Relaxed structures from a DFT study of one W atom on free-standing pristine graphene, at 2% biaxial tension

They can include metastable forms and reference structures, such as a clean host or a free molecule. Learned potentials proposed many of the starting structures, and made any amorphous part.

A slab (C72W), relaxed in r2SCAN+rVV10:
73
Lattice="15.0231 0 0 -7.5115 13.0104 0 0 0 14" pbc="T T F"
C 1.261 0.729 5.941
C 3.761 0.723 5.945
C 11.26 0.723 5.946
C 13.759 0.729 5.942
C 5.01 1.446 5.947
C 10.011 1.446 5.949
C -0.001 1.458 5.942
C 2.512 1.451 5.941
C 12.508 1.452 5.943
C -0.001 2.903 5.939
C 2.505 2.897 5.938
C 5.008 2.893 5.943
C 7.51 2.891 5.948
C 10.012 2.893 5.949
C 12.515 2.897 5.944
C -1.257 3.619 5.941
C 1.254 3.619 5.937
C 3.756 3.617 5.938
C 6.258 3.614 5.944
C 8.762 3.614 5.948
C 11.264 3.617 5.947
C -1.255 5.063 5.942
C 1.252 5.063 5.936
C 3.755 5.061 5.935
C 6.258 5.06 5.94
C 8.763 5.06 5.946
C 11.265 5.061 5.947
C -2.506 5.784 5.945
C -0.001 5.785 5.94
C 2.503 5.784 5.934
C 5.007 5.782 5.935
C 7.51 5.783 5.942
C 10.013 5.782 5.947
C -2.504 7.229 5.947
C -0.001 7.228 5.942
C 2.502 7.229 5.935
C 5.006 7.227 5.934
C 7.51 7.226 5.94
C 10.015 7.227 5.946
C -3.756 7.95 5.948
C 3.754 7.95 5.935
C 6.257 7.948 5.937
C 8.764 7.948 5.943
C -1.254 7.951 5.946
C 1.251 7.951 5.94
C -3.755 9.394 5.948
C -1.253 9.397 5.949
C 1.251 9.397 5.944
C 3.753 9.394 5.938
C 6.255 9.391 5.937
C 8.766 9.391 5.943
C -5.006 10.114 5.946
C -0.001 10.12 5.948
C 2.501 10.118 5.942
C 5.003 10.114 5.938
C 7.51 10.108 5.94
C -4.999 11.559 5.944
C 2.499 11.565 5.946
C 4.997 11.56 5.94
C 7.51 11.552 5.942
C -6.25 12.282 5.942
C -3.751 12.288 5.947
C 1.249 12.288 5.949
C 3.748 12.288 5.944
C 6.247 12.282 5.94
C 6.26 0.723 5.95
C 8.761 0.723 5.95
C 7.51 1.447 5.95
C -2.503 10.118 5.95
C -2.502 11.565 5.95
C -0.001 11.564 5.951
C -1.252 12.288 5.951
W 15.02 0 8.066

A slab (C72W, net moment 4 μB), relaxed in r2SCAN+rVV10:
73
Lattice="15.0231 0 0 -7.5115 13.0104 0 0 0 14" pbc="T T F"
C 3.768 0.726 5.845
C 6.268 0.727 5.844
C 8.768 0.728 5.846
C 5.017 1.45 5.845
C 7.518 1.451 5.845
C 10.018 1.452 5.847
C 5.017 2.897 5.846
C 7.519 2.896 5.844
C 10.019 2.897 5.844
C 12.52 2.903 5.847
C -1.247 3.628 5.846
C 3.764 3.619 5.848
C 6.266 3.619 5.845
C 8.769 3.619 5.843
C 11.272 3.622 5.841
C -1.246 5.068 5.841
C 1.261 5.069 5.846
C 3.764 5.066 5.846
C 6.267 5.065 5.844
C 8.77 5.065 5.842
C 11.273 5.068 5.839
C -2.499 5.79 5.839
C 0.008 5.79 5.843
C 2.512 5.789 5.845
C 5.015 5.787 5.845
C 7.519 5.787 5.842
C 10.021 5.788 5.84
C -2.497 7.234 5.839
C 0.008 7.234 5.842
C 2.511 7.234 5.844
C 5.015 7.232 5.844
C 7.519 7.232 5.842
C 10.023 7.233 5.839
C -3.749 7.955 5.839
C -1.245 7.957 5.841
C 1.259 7.956 5.844
C 3.763 7.955 5.845
C 6.267 7.954 5.843
C 8.771 7.954 5.84
C -3.747 9.4 5.839
C -1.244 9.401 5.842
C 1.259 9.402 5.845
C 3.762 9.399 5.846
C 6.266 9.398 5.844
C 8.773 9.398 5.839
C -4.999 10.12 5.839
C -2.496 10.123 5.841
C 0.007 10.124 5.844
C 2.51 10.123 5.847
C 5.014 10.119 5.847
C 7.52 10.12 5.842
C -4.998 11.567 5.841
C -2.495 11.569 5.842
C 0.008 11.569 5.845
C 2.51 11.569 5.849
C 7.521 11.561 5.847
C -6.245 12.286 5.846
C -3.745 12.292 5.843
C -1.244 12.292 5.844
C 1.258 12.292 5.847
C 1.275 0.723 5.859
C 11.268 0.728 5.853
C 13.77 0.722 5.898
C 0.016 1.456 5.899
C 2.517 1.45 5.852
C 12.511 1.455 5.86
C 0.011 2.912 5.859
C 2.515 2.898 5.852
C 1.262 3.625 5.852
C 5.012 11.564 5.854
C 3.759 12.29 5.854
C 6.264 12.277 5.86
W -0.626 1.107 8.161

A slab (C72W, net moment 4 μB), relaxed in r2SCAN+rVV10:
73
Lattice="15.0231 0 0 -7.5115 13.0104 0 0 0 14" pbc="T T F"
C 6.261 0.723 5.849
C 8.762 0.722 5.843
C 11.261 0.721 5.84
C 7.511 1.446 5.845
C 10.011 1.446 5.84
C 12.511 1.446 5.844
C 2.51 2.898 5.849
C 5.01 2.892 5.849
C 7.511 2.891 5.844
C 10.013 2.892 5.839
C 12.514 2.893 5.843
C -1.257 3.62 5.845
C 1.253 3.623 5.846
C 3.757 3.617 5.847
C 6.26 3.615 5.847
C 8.762 3.615 5.841
C 11.265 3.615 5.839
C -1.254 5.065 5.84
C 1.252 5.064 5.843
C 3.756 5.063 5.846
C 6.259 5.061 5.846
C 8.762 5.06 5.841
C 11.265 5.061 5.838
C -2.506 5.785 5.839
C -0.002 5.786 5.842
C 2.505 5.785 5.845
C 5.007 5.784 5.847
C 7.51 5.783 5.844
C 10.014 5.782 5.84
C -2.505 7.229 5.841
C -0.001 7.23 5.844
C 2.503 7.23 5.847
C 5.007 7.228 5.847
C 7.51 7.227 5.844
C 10.015 7.228 5.841
C 6.258 7.949 5.845
C 8.763 7.949 5.843
C -3.757 7.95 5.842
C -1.253 7.951 5.844
C 1.251 7.952 5.847
C 3.755 7.951 5.847
C -3.756 9.394 5.846
C -1.253 9.397 5.847
C 1.251 9.396 5.847
C 3.754 9.395 5.846
C 6.256 9.393 5.843
C 8.763 9.393 5.845
C -5.008 10.114 5.847
C -2.504 10.118 5.848
C -0.001 10.119 5.848
C 2.502 10.118 5.846
C 5.005 10.116 5.843
C 7.509 10.115 5.843
C -0.001 11.564 5.848
C 2.501 11.564 5.844
C 5.004 11.562 5.841
C 7.508 11.555 5.846
C -1.252 12.287 5.85
C 1.25 12.288 5.845
C 3.751 12.287 5.841
C 6.252 12.281 5.844
C 1.26 0.718 5.896
C 3.761 0.723 5.856
C 13.755 0.718 5.854
C 5.011 1.447 5.851
C -0.01 1.451 5.894
C 2.518 1.451 5.861
C -0.004 2.907 5.855
C -5.006 11.559 5.854
C -2.504 11.564 5.851
C -6.258 12.272 5.859
C -3.753 12.285 5.855
W 0.616 1.088 8.162

A slab (C72W), relaxed in r2SCAN+rVV10:
73
Lattice="15.0231 0 0 -7.5115 13.0104 0 0 0 14" pbc="T T F"
C 1.251 0.734 5.939
C 3.757 0.728 5.94
C 6.26 0.724 5.94
C 8.762 0.723 5.939
C 11.264 0.724 5.939
C 13.767 0.729 5.938
C 5.008 1.449 5.94
C 7.51 1.446 5.94
C 10.014 1.446 5.939
C 12.516 1.449 5.938
C -0.005 1.451 5.939
C 2.506 1.451 5.939
C -0.003 2.894 5.939
C 2.504 2.894 5.94
C 5.007 2.893 5.94
C 7.51 2.892 5.939
C 10.015 2.892 5.938
C 12.517 2.893 5.938
C -1.254 3.615 5.938
C 1.251 3.617 5.94
C 3.755 3.615 5.94
C 6.259 3.614 5.94
C 8.762 3.614 5.939
C 11.265 3.614 5.938
C -1.252 5.06 5.939
C 1.251 5.06 5.94
C 3.754 5.06 5.941
C 6.258 5.059 5.94
C 8.762 5.058 5.939
C 11.267 5.059 5.938
C -2.505 5.782 5.938
C -0.002 5.782 5.94
C 2.503 5.782 5.941
C 5.006 5.781 5.94
C 7.509 5.78 5.939
C 10.016 5.78 5.938
C -2.503 7.225 5.938
C -0.001 7.228 5.94
C 2.503 7.228 5.941
C 5.005 7.225 5.94
C 7.507 7.223 5.939
C 10.018 7.223 5.938
C -3.754 7.945 5.938
C -1.251 7.95 5.939
C 3.753 7.95 5.941
C 6.255 7.946 5.94
C 8.762 7.94 5.938
C 1.251 7.952 5.941
C -3.747 9.391 5.937
C -1.25 9.397 5.939
C 1.251 9.396 5.94
C 3.751 9.396 5.94
C 6.249 9.391 5.939
C 8.762 9.384 5.94
C -4.998 10.113 5.938
C -2.499 10.12 5.938
C 0 10.119 5.94
C 2.501 10.119 5.94
C 5 10.12 5.94
C 7.499 10.113 5.938
C -4.998 11.571 5.939
C -2.499 11.565 5.939
C 0 11.565 5.94
C 2.501 11.565 5.94
C 5 11.565 5.939
C 7.499 11.571 5.938
C -6.261 12.3 5.939
C -3.747 12.293 5.939
C -1.25 12.288 5.94
C 1.251 12.289 5.94
C 3.751 12.288 5.939
C 6.248 12.293 5.938
W -6.259 10.844 8.063

A slab (C72W, net moment 2 μB), relaxed in r2SCAN+rVV10:
73
Lattice="15.0231 0 0 -7.5115 13.0104 0 0 0 14" pbc="T T F"
W -7.495 12.979 6.099
C 7.839 11.066 6.338
C -5.993 11.754 6.338
C 7.581 9.904 7.076
C -4.858 11.396 7.076
C 1.132 0.941 7.367
C 8.82 9.265 7.383
C 6.284 9.354 7.389
C -4.924 10.003 7.383
C -3.733 12.245 7.39
C 6.129 12.499 7.365
C 3.712 0.706 7.482
C 2.463 1.471 7.543
C 5.042 10.147 7.481
C 5.005 11.611 7.542
C 4.963 1.434 7.628
C 6.263 7.933 7.609
C 3.786 9.428 7.627
C -2.492 11.552 7.61
C 6.23 0.72 7.681
C 13.672 0.874 7.743
C 7.477 1.449 7.749
C -0.083 1.606 7.744
C 2.478 2.912 7.722
C 4.972 2.885 7.705
C 3.732 3.623 7.734
C 6.227 3.608 7.75
C 4.994 5.785 7.74
C 5.005 7.228 7.689
C 7.511 7.198 7.682
C 2.516 7.258 7.75
C 8.785 7.881 7.667
C 3.771 7.974 7.681
C -3.708 9.341 7.668
C 1.272 9.42 7.75
C -2.48 10.103 7.683
C 2.526 10.145 7.704
C 0.002 11.577 7.741
C 2.506 11.588 7.734
C -1.253 12.289 7.69
C 3.749 12.319 7.72
C 8.732 0.737 7.779
C 11.226 0.771 7.797
C 9.975 1.471 7.822
C 12.43 1.554 7.832
C 7.478 2.893 7.773
C -0.051 3.022 7.834
C 8.727 3.618 7.825
C 1.229 3.673 7.799
C 6.237 5.05 7.755
C 1.248 5.106 7.824
C 3.742 5.073 7.758
C 8.741 5.054 7.821
C 2.505 5.816 7.779
C 7.493 5.765 7.764
C 10.03 7.195 7.797
C 0.013 7.26 7.826
C -3.736 7.921 7.797
C -1.238 7.966 7.822
C 1.265 7.979 7.773
C -1.229 9.403 7.765
C 0.018 10.132 7.756
C 1.245 12.305 7.758
C 9.978 2.912 7.857
C 12.463 2.972 7.899
C -1.296 3.702 7.9
C 11.221 3.657 7.9
C -1.268 5.12 7.901
C 11.248 5.085 7.897
C -2.518 5.81 7.897
C -0.002 5.824 7.859
C 10.002 5.775 7.853
C -2.493 7.235 7.854

A slab (C72W, net moment 4 μB), relaxed in r2SCAN+rVV10:
73
Lattice="15.0231 0 0 -7.5115 13.0104 0 0 0 14" pbc="T T F"
C 8.744 0.727 5.84
C 11.246 0.727 5.836
C 13.748 0.729 5.846
C 9.995 1.45 5.835
C 7.492 1.451 5.846
C 12.498 1.451 5.838
C 7.491 2.895 5.844
C 9.995 2.895 5.833
C 12.499 2.895 5.836
C -1.273 3.618 5.841
C 8.743 3.618 5.836
C 11.246 3.618 5.831
C -1.272 5.063 5.839
C 6.239 5.063 5.847
C 8.743 5.062 5.835
C 11.247 5.062 5.832
C -2.523 5.784 5.834
C -0.02 5.786 5.844
C 7.49 5.784 5.84
C 9.995 5.785 5.834
C -2.521 7.228 5.838
C -0.019 7.231 5.843
C 2.483 7.232 5.848
C 4.986 7.231 5.846
C 7.488 7.228 5.842
C 9.995 7.227 5.842
C -3.773 7.949 5.844
C 8.74 7.949 5.846
C -1.27 7.952 5.84
C 1.233 7.955 5.845
C 3.734 7.955 5.846
C 6.237 7.952 5.843
C -1.268 9.399 5.843
C 1.233 9.4 5.843
C 3.734 9.4 5.842
C 6.235 9.4 5.842
C -0.017 10.124 5.843
C 2.483 10.123 5.842
C 4.984 10.124 5.841
C 7.482 10.121 5.849
C -0.017 11.568 5.844
C 2.483 11.569 5.84
C 4.984 11.568 5.84
C 1.233 12.292 5.841
C 3.734 12.292 5.838
C 6.235 12.292 5.844
C 1.228 0.732 5.867
C 3.739 0.732 5.871
C 6.242 0.729 5.854
C -0.024 1.453 5.855
C 2.484 1.454 5.871
C 4.991 1.453 5.862
C -0.022 2.897 5.851
C 2.484 2.896 5.865
C 4.989 2.897 5.859
C 1.231 3.619 5.857
C 3.736 3.619 5.862
C 6.24 3.618 5.85
C 1.232 5.063 5.852
C 3.735 5.064 5.856
C 2.484 5.786 5.853
C 4.987 5.786 5.85
C -3.764 9.389 5.859
C 8.732 9.39 5.859
C -5.028 10.112 5.901
C -2.515 10.121 5.851
C -5.028 11.579 5.91
C -2.515 11.571 5.857
C 7.482 11.571 5.853
C -6.292 12.302 5.872
C -3.764 12.302 5.875
C -1.268 12.292 5.851
W -5.045 10.842 8.169

A slab (C72W, net moment 2 μB), relaxed in r2SCAN+rVV10:
73
Lattice="15.0231 0 0 -7.5115 13.0104 0 0 0 14" pbc="T T F"
C -6.448 11.663 5.627
C -5.415 11.554 6.377
W 7.906 12.185 7.475
C -4.958 11.463 7.723
C 8.783 9.359 8.147
C -4.98 10.011 8.079
C 7.567 10.156 8.073
C -3.756 12.298 8.098
C 3.722 0.713 8.219
C 8.757 7.928 8.241
C 6.254 7.992 8.245
C -3.748 9.347 8.194
C 6.28 9.457 8.198
C -2.51 10.108 8.203
C 4.989 10.145 8.249
C -2.526 11.573 8.201
C 6.219 0.733 8.281
C 8.714 0.74 8.312
C 11.204 0.748 8.318
C 13.681 0.767 8.311
C -0.049 1.506 8.346
C 2.458 1.464 8.309
C 4.971 1.451 8.273
C 7.468 1.462 8.3
C 9.959 1.467 8.316
C 12.446 1.49 8.296
C -0.046 2.936 8.311
C 2.472 2.912 8.319
C 4.972 2.903 8.295
C 7.47 2.903 8.301
C 9.968 2.909 8.314
C 12.469 2.925 8.311
C -1.296 3.644 8.311
C 1.219 3.639 8.322
C 3.726 3.635 8.298
C 6.22 3.627 8.296
C 8.722 3.626 8.306
C 11.222 3.633 8.319
C -1.28 5.077 8.318
C 1.228 5.082 8.314
C 3.733 5.081 8.293
C 6.227 5.075 8.288
C 8.73 5.069 8.297
C 11.236 5.067 8.316
C -2.528 5.783 8.318
C -0.024 5.799 8.315
C 2.48 5.803 8.3
C 4.987 5.808 8.284
C 7.481 5.795 8.282
C 9.986 5.778 8.3
C -2.514 7.219 8.304
C -0.02 7.239 8.305
C 2.484 7.249 8.293
C 7.493 7.235 8.256
C 10.002 7.212 8.275
C 4.997 7.263 8.27
C -3.761 7.918 8.276
C -1.271 7.951 8.293
C 1.232 7.965 8.298
C 3.739 7.975 8.275
C -1.273 9.402 8.266
C 1.231 9.413 8.299
C 3.742 9.419 8.276
C -0.021 10.133 8.29
C 2.476 10.137 8.302
C -0.037 11.575 8.297
C 2.446 11.583 8.317
C 4.921 11.595 8.311
C -1.285 12.299 8.277
C 1.203 12.303 8.311
C 3.679 12.313 8.333
C 6.103 12.342 8.307
C 1.204 0.799 8.373
